Relaxed structures from a DFT study of these cases:
- a Si dangling bond (backed by three Si, a centre of the Pb family) with B in place of the Si near the interface of SiO2 on Si(001) (model 3)
- a Si dangling bond (backed by three Si, a centre of the Pb family) near the interface of SiO2 on Si(001) (model 3)

They can include metastable forms and reference structures, such as a clean host or a free molecule. Learned potentials proposed many of the starting structures, and made any amorphous part.

A periodic cell (BH5O69Si132, charge -1, net moment 1 μB), relaxed in HSE06:
207
Lattice="10.8886 0 0 0 10.8886 0 0.5359 0.1607 30.0152" pbc="T T T"
O 2.823 8.18 0.172
O 8.321 2.704 0.278
Si 4.412 4.119 0.642
Si 1.666 7.092 0.625
Si 3.94 9.304 0.649
Si 1.296 1.283 0.732
Si 7.25 1.561 0.797
Si 7.475 7.38 0.809
Si 9.161 9.11 0.769
Si 9.434 3.775 0.856
Si 2.837 5.413 1.872
Si 2.829 0.017 1.991
Si 8.336 5.515 2.005
Si 0.105 8.201 1.991
Si 5.59 8.206 1.969
Si 5.676 2.771 2.071
Si 8.308 10.845 2.12
Si 0.056 2.617 2.189
Si 4.234 1.376 3.345
Si 1.507 4.08 3.34
Si 4.239 6.758 3.289
Si 6.991 4.155 3.423
Si 9.733 6.785 3.404
Si 1.47 9.554 3.377
Si 6.857 9.56 3.432
Si 9.646 1.264 3.537
Si 2.87 2.73 4.713
Si 5.573 5.462 4.748
Si 2.872 8.144 4.664
Si 8.296 8.161 4.712
Si 5.547 0.036 4.784
Si 8.307 2.731 4.78
Si 0.184 5.426 4.758
Si 0.159 10.842 4.836
Si 1.522 1.366 6.112
Si 6.933 1.383 6.131
Si 4.226 4.084 6.098
Si 9.701 4.066 6.118
Si 1.541 6.803 6.091
Si 6.949 6.814 6.104
Si 4.199 9.507 6.087
Si 9.648 9.487 6.131
Si 8.319 5.432 7.447
Si 0.159 2.707 7.486
Si 5.582 2.739 7.475
Si 2.884 5.446 7.472
Si 0.15 8.136 7.455
Si 5.584 8.174 7.464
Si 2.861 10.873 7.457
Si 8.304 10.888 7.473
Si 9.673 1.347 8.849
Si 4.223 1.358 8.802
Si 1.528 4.069 8.829
Si 6.966 4.083 8.829
Si 4.244 6.804 8.848
Si 9.689 6.774 8.812
Si 1.497 9.512 8.816
Si 6.939 9.536 8.837
Si 8.32 8.14 10.148
Si 2.896 2.71 10.186
Si 8.307 2.717 10.208
Si 5.619 5.436 10.198
Si 11.049 5.417 10.174
Si 2.864 8.174 10.193
Si 5.568 10.917 10.175
Si 11.043 10.864 10.192
Si 1.541 1.337 11.535
Si 1.528 6.758 11.536
Si 9.674 9.476 11.518
Si 4.213 9.573 11.544
Si 6.904 1.379 11.566
Si 4.274 4.055 11.559
Si 9.697 4.076 11.554
Si 6.982 6.803 11.552
Si 5.601 8.207 12.839
Si 8.244 10.814 12.813
Si 11.08 2.699 12.867
Si 2.945 5.439 12.895
Si 8.343 5.437 12.929
Si 11.02 8.084 12.874
Si 5.58 2.732 13.02
Si 2.871 10.909 12.97
Si 9.622 1.296 14.065
Si 1.587 4.052 14.222
Si 4.279 6.895 14.229
Si 1.513 9.406 14.2
Si 6.984 4.145 14.348
Si 9.682 6.784 14.332
Si 6.894 9.534 14.271
Si 4.229 1.35 14.43
Si 10.91 10.732 15.382
Si 8.37 2.631 15.524
Si 11.154 5.415 15.582
Si 5.792 5.764 15.647
Si 8.254 8.166 15.637
Si 3.064 2.956 15.749
Si 3.002 8.289 15.652
Si 5.485 10.743 15.766
O 1.071 0.857 16.128
Si 10.121 3.651 16.735
B 4.322 9.37 16.657
Si 4.24 4.62 16.843
Si 7.221 1.08 16.908
Si 1.87 6.615 16.883
Si 9.405 9.735 16.875
Si 0.829 2.017 17.224
O 2.343 2.608 17.235
Si 6.887 7.157 17.275
O 3.035 5.586 17.411
O 8.355 10.882 17.415
O 5.037 3.989 18.116
H 9.718 4.029 18.102
O 6.775 1.984 18.204
O 1.1 7.187 18.205
Si 5.256 8.644 18.203
O 10.021 8.98 18.199
O 11.194 1.269 18.56
Si 6.33 3.389 18.857
O 7.567 4.445 18.903
O 9.579 6.431 18.926
Si 10.637 7.666 18.924
Si 8.001 6.016 19.101
O 5.878 9.888 19.123
O 4.612 7.641 19.378
Si 10.907 1.253 20.136
O 5.845 3.109 20.363
O 11.038 8.129 20.427
O 9.319 1.194 20.5
Si 5.611 10.412 20.623
O 4.628 0.799 20.747
O 0.652 2.604 20.722
O 7.78 6.298 20.71
O 0.679 10.781 20.733
O 3.251 2.983 21.005
Si 4.523 7.698 20.99
Si 4.708 2.345 21.203
O 7.017 10.877 21.258
O 1.584 4.967 21.429
O 3.025 7.269 21.435
Si 10.91 9.44 21.357
O 4.912 9.205 21.459
Si 8.558 0.239 21.572
Si 1.784 3.35 21.579
O 9.328 9.707 21.596
O 5.509 6.689 21.785
Si 6.982 6.124 22.105
Si 2.337 6.1 22.3
O 6.923 4.579 22.615
O 5.196 2.518 22.743
O 0.742 9.184 22.776
O 8.677 0.918 23.029
O 1.557 2.827 23.088
O 3.484 5.295 23.114
O 7.631 6.964 23.345
O 1.357 6.728 23.416
Si 6.175 3.503 23.57
H 1.994 3.265 23.822
Si 0.626 8.068 23.927
O 9.98 7.708 24.19
O 7.201 2.58 24.409
Si 8.066 1.217 24.478
Si 3.912 5.128 24.646
O 5.304 4.327 24.661
Si 8.538 7.22 24.659
O 7.156 10.836 24.955
O 2.721 4.243 25.316
O 4.072 6.571 25.336
O 1.274 8.615 25.289
O 9.315 1.462 25.481
O 8.699 5.838 25.51
O 7.94 8.388 25.626
O 5.427 8.839 25.763
H 2.789 10.573 25.813
Si 6.873 9.57 25.931
O 0.756 2.694 26.173
Si 4.529 7.661 26.436
Si 2.101 9.425 26.413
Si 10.142 2.241 26.62
Si 2.033 3.577 26.616
O 9.344 3.62 26.959
Si 8.964 5.202 26.975
O 3.208 8.387 27.03
O 3.136 2.636 27.324
O 5.321 4.144 27.431
O 6.929 10.18 27.44
O 1.081 9.969 27.548
O 1.626 4.77 27.614
O 5.372 6.83 27.556
O 10.19 6.021 27.681
O 10.32 1.179 27.841
O 5.368 1.438 27.772
O 7.606 5.39 27.825
Si 4.578 2.824 28.022
Si 6.025 5.449 28.109
Si 6.155 0.223 28.515
Si 0.569 5.522 28.57
Si 11.013 10.781 28.566
O 9.929 9.753 29.207
O 1.373 6.708 29.317
O 5.109 10.178 29.328
H 7.733 7.288 29.392
O 7.211 0.921 29.509
O 4.413 3.133 29.602
O 10.882 4.455 29.624
O 5.779 5.354 29.714
H 2.404 2.389 29.788
O 0.957 0.385 29.853

A periodic cell (BH5O69Si132, charge -2), relaxed in HSE06:
207
Lattice="10.8886 0 0 0 10.8886 0 0.5359 0.1607 30.0152" pbc="T T T"
O 2.821 8.18 0.175
O 8.32 2.701 0.281
Si 1.667 7.094 0.65
Si 4.413 4.118 0.668
Si 3.937 9.3 0.672
Si 1.304 1.287 0.759
Si 7.252 1.563 0.822
Si 7.481 7.382 0.838
Si 9.16 9.11 0.797
Si 9.431 3.768 0.88
Si 2.836 5.412 1.885
Si 2.83 0.012 2.009
Si 8.342 5.511 2.022
Si 0.102 8.202 2.01
Si 5.588 8.208 1.983
Si 5.68 2.772 2.091
Si 8.307 10.844 2.137
Si 0.051 2.609 2.208
Si 4.235 6.761 3.302
Si 4.232 1.378 3.359
Si 1.506 4.075 3.35
Si 6.993 4.158 3.442
Si 9.734 6.783 3.422
Si 1.467 9.552 3.394
Si 6.853 9.561 3.449
Si 9.639 1.263 3.558
Si 2.869 2.73 4.713
Si 2.872 8.142 4.667
Si 8.296 8.161 4.708
Si 5.543 0.038 4.79
Si 8.303 2.734 4.784
Si 0.185 5.42 4.761
Si 5.568 5.465 4.753
Si 0.156 10.84 4.843
Si 1.523 1.366 6.113
Si 6.933 1.384 6.134
Si 4.223 4.081 6.098
Si 9.702 4.061 6.121
Si 1.544 6.798 6.092
Si 6.95 6.817 6.103
Si 4.199 9.502 6.087
Si 9.646 9.481 6.131
Si 8.32 5.431 7.435
Si 0.149 8.13 7.441
Si 2.863 10.872 7.445
Si 0.16 2.704 7.479
Si 5.58 2.74 7.464
Si 2.885 5.444 7.465
Si 5.583 8.172 7.452
Si 8.303 10.884 7.463
Si 9.668 1.35 8.839
Si 4.217 1.364 8.788
Si 1.524 4.069 8.822
Si 6.962 4.085 8.817
Si 4.241 6.809 8.839
Si 9.684 6.776 8.802
Si 1.491 9.512 8.8
Si 6.932 9.536 8.828
Si 8.317 8.143 10.134
Si 2.892 2.708 10.171
Si 8.302 2.72 10.191
Si 5.614 5.437 10.186
Si 11.042 5.42 10.16
Si 2.859 8.177 10.176
Si 5.564 10.923 10.159
Si 11.042 10.864 10.173
Si 1.541 1.333 11.52
Si 6.902 1.382 11.55
Si 4.278 4.043 11.542
Si 9.697 4.07 11.538
Si 1.526 6.758 11.52
Si 6.983 6.8 11.54
Si 9.681 9.472 11.5
Si 4.214 9.572 11.525
Si 11.081 2.696 12.848
Si 5.599 8.208 12.818
Si 8.245 10.813 12.793
Si 2.951 5.44 12.873
Si 8.343 5.432 12.914
Si 11.019 8.082 12.856
Si 5.58 2.727 13.004
Si 2.87 10.907 12.954
Si 9.618 1.301 14.051
Si 1.586 4.057 14.201
Si 4.277 6.906 14.212
Si 1.502 9.414 14.185
Si 6.976 4.147 14.335
Si 9.677 6.786 14.315
Si 6.886 9.535 14.252
Si 4.22 1.354 14.417
Si 10.899 10.735 15.37
Si 8.36 2.632 15.507
Si 11.152 5.419 15.562
Si 5.787 5.774 15.633
Si 8.244 8.167 15.62
Si 2.989 8.289 15.635
Si 3.058 2.963 15.732
Si 5.487 10.745 15.747
O 1.061 0.834 16.151
B 4.373 9.314 16.604
Si 10.115 3.653 16.712
Si 4.238 4.625 16.827
Si 7.221 1.08 16.896
Si 1.866 6.611 16.869
Si 9.395 9.731 16.857
Si 0.822 2.023 17.214
O 2.336 2.612 17.221
Si 6.89 7.153 17.263
O 3.033 5.588 17.408
O 8.351 10.881 17.413
O 5.037 3.993 18.105
H 9.717 4.032 18.082
O 6.771 1.98 18.2
O 1.099 7.185 18.197
Si 5.269 8.629 18.196
O 10.013 8.977 18.186
O 11.193 1.304 18.572
Si 6.326 3.388 18.845
O 7.566 4.44 18.907
O 9.58 6.427 18.931
Si 10.635 7.666 18.909
Si 8 6.013 19.096
O 5.858 9.892 19.114
O 4.617 7.636 19.38
Si 10.9 1.266 20.142
O 5.835 3.111 20.352
O 11.038 8.133 20.414
O 9.312 1.202 20.507
Si 5.602 10.415 20.615
O 4.62 0.801 20.746
O 7.779 6.295 20.709
O 0.67 10.786 20.727
O 0.642 2.605 20.756
O 3.244 2.985 21.01
Si 4.527 7.697 20.99
Si 4.705 2.349 21.198
O 7.01 10.878 21.247
Si 10.903 9.441 21.344
O 1.582 4.968 21.446
O 3.03 7.264 21.437
O 4.907 9.208 21.456
Si 8.551 0.237 21.569
Si 1.784 3.352 21.598
O 9.32 9.705 21.582
O 5.515 6.698 21.795
Si 6.988 6.126 22.108
Si 2.339 6.103 22.311
O 6.922 4.582 22.618
O 5.198 2.52 22.737
O 0.733 9.187 22.765
O 8.668 0.901 23.033
O 1.572 2.831 23.11
O 3.484 5.3 23.128
O 7.645 6.963 23.347
O 1.356 6.74 23.418
Si 6.175 3.503 23.57
H 1.996 3.279 23.846
Si 0.627 8.082 23.928
O 9.984 7.722 24.203
O 7.202 2.577 24.404
Si 8.067 1.214 24.485
O 5.302 4.321 24.663
Si 3.913 5.128 24.661
Si 8.542 7.224 24.67
O 7.156 10.838 24.971
O 2.72 4.247 25.33
O 4.081 6.572 25.344
O 1.29 8.64 25.274
O 9.323 1.47 25.474
O 8.707 5.843 25.518
O 7.936 8.391 25.631
O 5.426 8.84 25.779
H 2.801 10.582 25.845
Si 6.871 9.573 25.952
O 0.759 2.697 26.184
Si 2.102 9.431 26.427
Si 4.53 7.659 26.454
Si 10.143 2.241 26.629
Si 2.034 3.58 26.637
O 9.341 3.621 26.957
Si 8.968 5.205 26.987
O 3.201 8.38 27.034
O 3.14 2.638 27.334
O 5.323 4.144 27.438
O 1.067 9.964 27.548
O 6.928 10.183 27.457
O 1.625 4.773 27.629
O 5.372 6.827 27.569
O 10.196 6.018 27.69
O 10.313 1.172 27.839
O 5.369 1.436 27.782
O 7.604 5.392 27.824
Si 4.583 2.824 28.039
Si 6.026 5.446 28.129
Si 6.152 0.224 28.542
Si 0.568 5.521 28.596
Si 11.014 10.784 28.582
O 9.936 9.761 29.23
O 1.374 6.707 29.334
O 5.104 10.177 29.341
H 7.732 7.285 29.422
O 7.208 0.928 29.526
O 4.42 3.135 29.614
O 10.874 4.448 29.635
O 5.783 5.348 29.727
O 0.983 0.405 29.838
H 2.417 2.408 29.834

A periodic cell (BH5O69Si132, charge -3, net moment 1 μB), relaxed in HSE06:
207
Lattice="10.8886 0 0 0 10.8886 0 0.5359 0.1607 30.0152" pbc="T T T"
O 2.82 8.182 0.179
O 8.32 2.7 0.29
Si 4.416 4.118 0.697
Si 1.669 7.099 0.679
Si 3.932 9.299 0.697
Si 1.312 1.297 0.79
Si 9.16 9.112 0.83
Si 7.254 1.568 0.852
Si 9.43 3.761 0.908
Si 7.487 7.389 0.874
Si 2.835 5.413 1.903
Si 2.83 0.011 2.029
Si 8.349 5.511 2.04
Si 0.1 8.206 2.031
Si 5.585 8.215 2.002
Si 5.684 2.775 2.114
Si 0.042 2.599 2.231
Si 8.303 10.843 2.16
Si 4.234 6.764 3.317
Si 4.231 1.379 3.375
Si 1.505 4.068 3.362
Si 9.738 6.783 3.441
Si 1.469 9.55 3.413
Si 6.996 4.165 3.46
Si 6.848 9.563 3.469
Si 9.63 1.258 3.585
Si 2.867 2.73 4.715
Si 2.873 8.142 4.667
Si 8.295 8.162 4.698
Si 5.537 0.041 4.796
Si 8.297 2.739 4.785
Si 0.189 5.413 4.764
Si 5.567 5.471 4.756
Si 0.154 10.835 4.85
Si 1.52 1.368 6.115
Si 6.929 1.39 6.135
Si 4.22 4.085 6.096
Si 9.698 4.061 6.121
Si 1.546 6.798 6.089
Si 6.953 6.825 6.103
Si 4.191 9.505 6.09
Si 9.637 9.476 6.131
Si 8.318 5.431 7.421
Si 0.146 8.128 7.427
Si 5.582 8.178 7.444
Si 2.856 10.872 7.44
Si 8.299 10.887 7.445
Si 0.155 2.706 7.469
Si 5.574 2.743 7.455
Si 2.883 5.443 7.453
Si 9.665 1.345 8.824
Si 4.217 1.36 8.78
Si 1.526 4.067 8.808
Si 6.964 4.083 8.802
Si 4.24 6.806 8.825
Si 9.685 6.772 8.787
Si 1.49 9.506 8.789
Si 6.938 9.539 8.815
Si 11.044 5.415 10.14
Si 8.319 8.139 10.11
Si 5.563 10.919 10.143
Si 2.891 2.709 10.154
Si 8.302 2.717 10.171
Si 5.617 5.435 10.163
Si 2.858 8.175 10.157
Si 11.035 10.859 10.156
Si 1.536 1.334 11.498
Si 6.899 1.381 11.535
Si 4.27 4.055 11.525
Si 9.691 4.074 11.518
Si 1.523 6.759 11.503
Si 6.979 6.804 11.515
Si 9.666 9.474 11.487
Si 4.206 9.574 11.508
Si 11.075 2.698 12.826
Si 11.017 8.087 12.84
Si 5.595 8.207 12.798
Si 8.241 10.814 12.782
Si 2.941 5.439 12.858
Si 8.338 5.437 12.889
Si 2.865 10.909 12.933
Si 5.572 2.731 12.985
Si 9.624 1.294 14.034
Si 1.583 4.049 14.182
Si 4.274 6.898 14.193
Si 1.511 9.408 14.17
Si 6.883 9.533 14.237
Si 6.98 4.144 14.31
Si 9.677 6.782 14.294
Si 4.222 1.347 14.399
Si 10.902 10.725 15.354
Si 8.363 2.629 15.486
Si 11.151 5.413 15.542
Si 5.784 5.759 15.613
Si 8.241 8.158 15.604
Si 3 8.291 15.624
Si 3.054 2.954 15.713
Si 5.475 10.736 15.742
O 1.047 0.824 16.158
Si 10.109 3.654 16.695
B 4.305 9.375 16.657
Si 4.231 4.618 16.806
Si 1.865 6.611 16.844
Si 9.389 9.726 16.835
Si 7.217 1.079 16.874
Si 0.814 2.026 17.205
O 2.329 2.611 17.207
Si 6.874 7.153 17.249
O 3.03 5.585 17.389
O 8.351 10.882 17.393
O 5.028 3.988 18.09
H 9.71 4.035 18.065
O 6.775 1.983 18.183
O 1.09 7.176 18.177
Si 5.252 8.637 18.186
O 10.009 8.978 18.17
O 11.189 1.329 18.579
Si 6.321 3.388 18.826
O 7.557 4.446 18.899
O 9.568 6.432 18.923
Si 10.63 7.665 18.889
Si 7.986 6.021 19.083
O 5.884 9.874 19.122
O 4.617 7.638 19.382
Si 10.897 1.27 20.145
O 5.833 3.11 20.337
O 11.038 8.132 20.395
O 9.31 1.204 20.517
Si 5.608 10.409 20.612
O 4.625 0.798 20.734
O 7.773 6.296 20.704
O 0.666 10.784 20.718
O 0.639 2.6 20.783
O 3.244 2.976 21.006
Si 4.527 7.699 20.99
Si 4.708 2.345 21.186
Si 10.901 9.434 21.33
O 7.008 10.879 21.262
O 3.032 7.261 21.443
O 1.588 4.963 21.457
O 4.902 9.211 21.458
Si 8.551 0.232 21.576
Si 1.79 3.347 21.61
O 9.317 9.697 21.57
O 5.516 6.705 21.801
Si 6.989 6.129 22.108
Si 2.341 6.102 22.321
O 6.918 4.582 22.614
O 5.202 2.517 22.724
O 0.73 9.181 22.751
O 8.678 0.881 23.045
O 1.595 2.829 23.125
O 3.482 5.301 23.142
O 1.35 6.741 23.419
O 7.652 6.957 23.35
Si 6.175 3.499 23.565
H 2.009 3.284 23.862
Si 0.625 8.088 23.927
O 9.981 7.735 24.207
O 7.207 2.572 24.39
Si 8.072 1.21 24.494
O 5.3 4.308 24.662
Si 3.916 5.125 24.677
Si 8.543 7.227 24.68
O 7.156 10.84 24.986
O 2.72 4.251 25.347
O 1.296 8.655 25.263
O 4.097 6.57 25.352
O 9.326 1.479 25.479
O 8.718 5.85 25.529
O 7.931 8.395 25.634
O 5.424 8.844 25.799
H 2.808 10.581 25.863
Si 6.869 9.578 25.974
O 0.761 2.702 26.196
Si 2.098 9.432 26.437
Si 4.53 7.657 26.471
Si 10.145 2.245 26.643
Si 2.035 3.584 26.66
O 9.341 3.625 26.96
Si 8.973 5.21 27.004
O 3.191 8.37 27.035
O 3.146 2.642 27.347
O 5.325 4.146 27.448
O 1.052 9.961 27.544
O 6.929 10.189 27.474
O 1.622 4.776 27.646
O 5.369 6.826 27.584
O 10.201 6.019 27.704
O 10.311 1.17 27.843
O 5.37 1.436 27.795
O 7.602 5.398 27.826
Si 4.588 2.825 28.06
Si 6.027 5.446 28.151
Si 6.15 0.226 28.57
Si 0.568 5.522 28.627
Si 11.021 10.789 28.6
O 9.949 9.774 29.259
O 1.377 6.705 29.356
O 5.101 10.175 29.357
O 7.204 0.935 29.547
H 7.73 7.284 29.459
O 4.428 3.14 29.628
O 10.867 4.444 29.651
O 5.788 5.345 29.744
O 1.022 0.429 29.818
H 2.428 2.443 29.893
